Relaxed structures: MnCl4

One point defect at a time was put into MnCl4: Cl vacancy (1-fold site); Cl interstitial. The perfect cell has 30 atoms. Its lattice was held, and the atoms relaxed.

MnCl4 (P2/c), spin-polarized, relaxed in r2SCAN+rVV10:
{"group": "P2/c", "cell": {"a": 5.951, "b": 6.909, "c": 5.821, "beta": 108.32}, "sites": [["Cl", "4g", 0.2241, 0.1132, 0.9971], ["Cl", "4g", 0.2417, 0.3522, 0.4659], ["Mn", "2e", 0, 0.1406, 0.25]]}

MnCl4 (P2/c), spin-polarized, relaxed in rVV10:
{"group": "P2/c", "cell": {"a": 5.942, "b": 6.901, "c": 5.866, "beta": 108.38}, "sites": [["Cl", "4g", 0.2546, 0.3566, 0.5325], ["Cl", "4g", 0.273, 0.1141, 0.0031], ["Mn", "2f", 0.5, 0.1446, 0.75]]}

A neutral Cl vacancy (1-fold site) in MnCl4 (P2/c), 30-atom cell, spin-polarized, relaxed in r2SCAN+rVV10:
29
Lattice="-1.6908 6.9089 5.5697 -5.9495 -6.9089 0.1493 4.2587 -6.9089 5.4205" pbc="T T T"
Mn -0.581 0.786 1.298
Cl 0.638 -4.456 2.583
Cl 0.516 -0.649 2.776
Cl -2.191 -6.105 2.856
Cl -2.197 0.842 2.9
Cl -2.298 -2.381 3.002
Mn -1.277 -7.871 4.194
Mn -1.269 -0.927 4.212
Cl 2.86 -7.934 5.304
Cl -0.229 -9.348 5.36
Cl -6.099 -2.476 5.447
Cl -0.181 -2.396 5.352
Cl -0.346 -6.115 5.528
Cl -3.027 -7.675 5.63
Cl -3.027 -0.778 5.647
Cl -0.351 0.812 5.558
Cl 2.781 -4.452 5.687
Cl -6.349 0.759 5.7
Cl -3.19 -4.465 5.805
Cl -3.198 2.436 5.815
Mn -2.106 -5.922 6.975
Mn -2.12 0.99 6.989
Cl -1.06 -4.441 8.136
Cl -1.148 -7.64 8.31
Cl 2.074 -2.504 8.296
Cl -1.204 -0.77 8.321
Cl -3.874 -6.16 8.402
Cl -4.047 -2.41 8.588
Mn -2.945 -7.938 9.706

A neutral Cl vacancy (1-fold site) in MnCl4 (P2/c), 30-atom cell, spin-polarized, relaxed in rVV10:
29
Lattice="-1.6982 6.9015 5.6149 -5.9396 -6.9015 0.1613 4.2415 -6.9015 5.4536" pbc="T T T"
Mn -0.575 0.807 1.309
Cl 0.651 -4.418 2.611
Cl 0.53 -0.645 2.796
Cl -2.213 -6.089 2.884
Cl -2.203 0.855 2.921
Cl -2.32 -2.405 3.019
Mn -1.286 -7.891 4.228
Mn -1.275 -0.952 4.247
Cl 2.828 -7.929 5.346
Cl -0.229 -9.374 5.411
Cl -0.17 -2.424 5.398
Cl -6.079 -2.508 5.501
Cl -0.337 -6.104 5.569
Cl -0.345 0.819 5.6
Cl -3.052 -7.671 5.68
Cl 2.766 -4.414 5.723
Cl -3.05 -0.783 5.695
Cl -3.211 -4.428 5.843
Cl -6.328 0.764 5.763
Cl -3.227 2.462 5.856
Mn -2.113 -5.887 7.031
Mn -2.131 1.017 7.047
Cl -1.05 -4.405 8.207
Cl 2.026 -2.526 8.348
Cl -1.144 -7.642 8.372
Cl -1.203 -0.776 8.386
Cl -3.894 -6.14 8.478
Cl -4.079 -2.437 8.648
Mn -2.956 -7.958 9.783

A neutral Cl interstitial in MnCl4 (P2/c), 30-atom cell, spin-polarized, relaxed in r2SCAN+rVV10:
31
Lattice="-1.6908 6.9089 5.5697 -5.9495 -6.9089 0.1493 4.2587 -6.9089 5.4205" pbc="T T T"
Cl -3.533 -2.527 1.285
Mn -0.473 0.94 1.443
Cl 0.718 -4.335 2.486
Cl -2.235 -5.785 2.612
Cl -5.506 -4.493 2.844
Cl 0.538 -0.778 2.764
Cl -2.225 0.599 2.854
Cl -2.098 -2.634 3.319
Mn -1.45 -7.619 4.095
Mn -1.135 -0.936 4.306
Cl -0.488 -9.718 5.068
Cl 2.961 -7.695 5.472
Cl -0.393 -6.109 5.502
Cl -6.079 -2.351 5.459
Cl -0.039 -2.349 5.51
Cl -0.237 0.822 5.535
Cl -2.948 2.494 5.533
Cl -3.125 -7.554 5.683
Cl 2.641 -4.534 5.724
Cl -2.95 -0.731 5.662
Cl -6.31 0.836 5.753
Cl -3.204 -4.365 5.851
Mn -2.061 1.103 6.913
Mn -2.137 -5.845 6.987
Cl -0.96 -4.401 8.077
Cl -1.194 -7.561 8.333
Cl -1.222 -0.609 8.323
Cl 1.946 -2.308 8.404
Cl -3.851 -5.982 8.485
Cl -4.141 -2.277 8.514
Mn -2.931 -7.788 9.761

A neutral Cl interstitial in MnCl4 (P2/c), 30-atom cell, spin-polarized, relaxed in rVV10:
31
Lattice="-1.6982 6.9015 5.6149 -5.9396 -6.9015 0.1613 4.2415 -6.9015 5.4536" pbc="T T T"
Cl -3.511 -2.558 1.34
Mn -0.485 0.961 1.456
Cl 0.724 -4.29 2.5
Cl -2.256 -5.778 2.631
Cl 0.537 -0.797 2.779
Cl -5.506 -4.476 2.909
Cl -2.254 0.583 2.881
Cl -2.11 -2.692 3.389
Mn -1.457 -7.631 4.122
Mn -1.135 -0.956 4.352
Cl -0.469 -9.725 5.076
Cl 2.921 -7.685 5.496
Cl -0.391 -6.092 5.528
Cl -6.063 -2.377 5.517
Cl -2.972 2.506 5.549
Cl -0.02 -2.368 5.574
Cl -0.227 0.832 5.572
Cl -3.133 -7.558 5.731
Cl -2.971 -0.739 5.717
Cl 2.609 -4.492 5.759
Cl -6.297 0.839 5.818
Cl -3.241 -4.333 5.901
Mn -2.143 -5.809 7.046
Mn -2.073 1.132 6.961
Cl -0.942 -4.357 8.131
Cl -1.186 -7.545 8.404
Cl 1.914 -2.326 8.444
Cl -1.217 -0.601 8.387
Cl -3.872 -5.958 8.561
Cl -4.166 -2.29 8.565
Mn -2.945 -7.8 9.837
